Relaxed surfaces of Ca2BiVO6 (Cmc21)

Miller indices refer to the conventional cell with roughly a = 9.0 Å, b = 12.1 Å, c = 5.6 Å. A slab's termination, or an adsorbate's site, needn't be the most stable one. Unless it was free, the lattice is the bulk crystal's, which may come from another functional.

A (130) slab (6 Bi, 12 Ca, 36 O and 6 V atoms), relaxed in r2SCAN+rVV10:
60
Lattice="5.5383 0 0 0 14.499 0 0 0 25.0694" pbc="T T F"
O 3.679 0.263 7.672
O 1.377 8.435 7.725
Ca 2.706 10.315 7.879
Bi 2.762 3.569 7.962
O 4.167 5.174 8.334
O 1.485 5.175 8.516
O 4.173 8.82 8.636
O 3.727 12.105 8.572
O 1.286 13.628 8.705
V 3.005 13.683 8.742
Ca 2.81 6.89 8.978
V 0.332 8.868 8.989
Ca 5.441 0.985 9.101
O 0.888 10.475 9.285
O 1.327 2.69 9.411
O 4.083 2.756 9.489
Bi 5.497 4.469 9.842
Ca 5.509 12.408 10.23
O 0.8 7.912 10.309
O 3.655 14.195 10.265
O 3.638 6.582 11.138
Ca 2.69 2.119 11.182
O 0.876 0.224 11.268
Bi 2.71 10.005 11.582
O 1.376 11.685 11.981
O 4.143 11.676 11.964
O 3.629 4.012 12.24
O 1.259 5.542 12.344
V 2.968 5.578 12.352
Ca 5.509 7.483 12.523
Ca 2.74 13.453 12.547
V 0.199 0.859 12.717
O 4.028 0.895 12.726
O 0.859 2.425 12.829
O 1.374 9.259 13.105
O 4.145 9.251 13.089
Bi 5.48 10.931 13.488
O 3.645 6.213 13.802
Ca 5.459 4.318 13.887
O 0.869 14.354 13.932
O 0.886 6.741 14.804
Ca 2.74 8.528 14.84
O 3.569 13.023 14.761
Bi 2.728 1.968 15.227
O 1.314 3.681 15.581
O 4.096 3.747 15.658
O 3.657 10.461 15.784
Ca 2.672 5.452 15.968
V 3.101 12.068 16.08
Ca 0.041 14.045 16.091
V 0.236 7.253 16.327
O 4.055 7.308 16.365
O 1.404 12.116 16.433
O 0.958 8.831 16.498
O 4.254 1.262 16.554
O 1.398 1.263 16.735
Bi 5.531 2.868 17.107
Ca 5.475 10.621 17.19
O 4.146 12.501 17.344
O 0.91 6.174 17.398

A (110) slab (4 Bi, 8 Ca, 24 O and 4 V atoms), relaxed in r2SCAN+rVV10:
40
Lattice="5.5383 0 0 0 7.3732 0 0 0 28.4487" pbc="T T F"
O 0.944 5.603 7.655
O 0.728 1.18 7.759
Ca 0.182 3.393 7.908
V 0.28 7.022 8.399
O 4.144 6.911 8.535
Ca 2.717 5.385 9.401
O 4.148 3.447 9.468
O 1.417 3.53 9.715
Bi 2.683 1.76 10.015
O 0.998 6.931 9.988
Bi 5.439 3.506 11.331
O 3.72 5.877 11.433
O 4.112 1.792 11.702
O 1.354 1.888 11.794
Ca 0.01 0.031 12.042
O 1.29 5.59 12.894
V 3.007 5.635 12.968
Ca 2.757 2.025 13.579
O 3.686 4.208 13.617
O 3.649 6.901 13.924
O 0.88 0.472 14.524
O 0.917 3.166 14.832
Ca 5.526 5.348 14.869
V 0.238 1.738 15.481
O 4.06 1.783 15.555
Ca 2.779 7.342 16.406
O 4.123 5.485 16.655
O 1.343 5.581 16.747
O 0.951 1.496 17.015
Bi 2.67 3.867 17.118
Bi 5.453 5.613 18.434
O 3.767 0.443 18.46
O 4.186 3.844 18.733
Ca 5.486 1.988 19.047
O 1.379 3.926 18.981
O 1.375 0.462 19.913
V 3.049 0.351 20.05
Ca 2.951 3.98 20.541
O 3.497 6.194 20.69
O 3.713 1.77 20.794

A (130) slab (10 Bi, 20 Ca, 60 O and 10 V atoms), relaxed in r2SCAN+rVV10 with the first 40 atoms held:
100
Lattice="5.5383 0 0 0 14.499 0 0 0 32.2613" pbc="T T F"
Ca 2.77 13.429 12.582
V 0.254 0.883 12.716
O 4.076 0.893 12.739
O 0.926 2.45 12.838
O 4.136 9.212 13.04
O 1.367 9.253 13.132
Bi 5.464 10.909 13.524
O 3.713 6.194 13.788
Ca 0.001 4.349 13.897
O 0.926 14.426 13.963
O 3.695 12.947 14.702
Ca 2.77 8.525 14.769
O 0.944 6.68 14.877
Bi 2.695 1.965 15.142
O 4.136 3.621 15.534
O 1.367 3.662 15.626
O 3.695 10.424 15.827
O 1.307 11.981 15.927
V 3.023 11.991 15.95
Ca 0.001 13.944 16.084
Ca 2.77 5.367 16.177
V 0.254 7.32 16.312
O 4.076 7.33 16.335
O 0.926 8.887 16.434
O 4.136 1.15 16.636
O 1.367 1.191 16.728
Bi 5.464 2.847 17.12
O 3.713 12.631 17.384
Ca 0.001 10.786 17.492
O 0.926 6.363 17.559
O 3.695 4.885 18.298
Ca 2.77 0.463 18.365
O 0.944 13.117 18.473
Bi 2.695 8.402 18.738
O 4.136 10.058 19.13
O 1.367 10.099 19.221
O 3.695 2.362 19.423
O 1.307 3.919 19.523
V 3.023 3.929 19.546
Ca 0.001 5.882 19.68
O 3.708 0.264 7.669
O 1.399 8.447 7.705
Ca 2.731 10.326 7.882
Bi 2.801 3.568 7.951
O 4.198 5.175 8.333
O 1.514 5.17 8.494
O 4.195 8.82 8.626
O 3.762 12.11 8.577
O 1.323 13.623 8.72
V 3.042 13.687 8.749
Ca 2.835 6.889 8.972
V 0.355 8.87 8.972
Ca 5.487 0.98 9.085
O 0.907 10.476 9.283
O 1.376 2.685 9.404
O 4.135 2.753 9.473
Bi 5.536 4.467 9.832
O 0.83 7.902 10.282
Ca 5.53 12.402 10.252
O 3.701 14.211 10.266
O 3.682 6.549 11.121
Ca 2.749 2.099 11.159
O 0.93 0.233 11.279
Bi 2.698 10.019 11.577
O 4.137 11.657 11.938
O 1.375 11.696 12.021
O 3.666 3.989 12.241
O 1.305 5.562 12.354
V 3.018 5.56 12.354
Ca 5.525 7.485 12.463
Ca 2.755 11.826 19.798
O 4.074 13.749 19.907
V 0.249 13.751 19.907
O 0.897 0.822 20.02
O 4.144 7.615 20.24
O 1.368 7.653 20.323
Bi 5.467 9.292 20.684
O 3.7 4.578 20.982
Ca 5.518 2.713 21.102
O 0.913 12.762 21.14
O 0.931 5.1 21.996
Ca 2.761 6.909 22.01
O 3.599 11.409 21.98
Bi 2.767 0.344 22.429
O 1.366 2.058 22.788
O 4.145 2.127 22.858
O 3.676 8.835 22.978
Ca 2.718 3.831 23.177
V 3.124 10.44 23.289
Ca 0.066 12.422 23.289
V 0.272 5.624 23.512
O 4.092 5.688 23.541
O 1.426 10.491 23.636
O 0.993 7.201 23.684
O 4.283 14.14 23.768
O 1.429 14.136 23.929
Bi 0.032 1.244 24.31
Ca 5.5 8.984 24.379
O 0.939 4.548 24.593
O 4.169 10.863 24.556
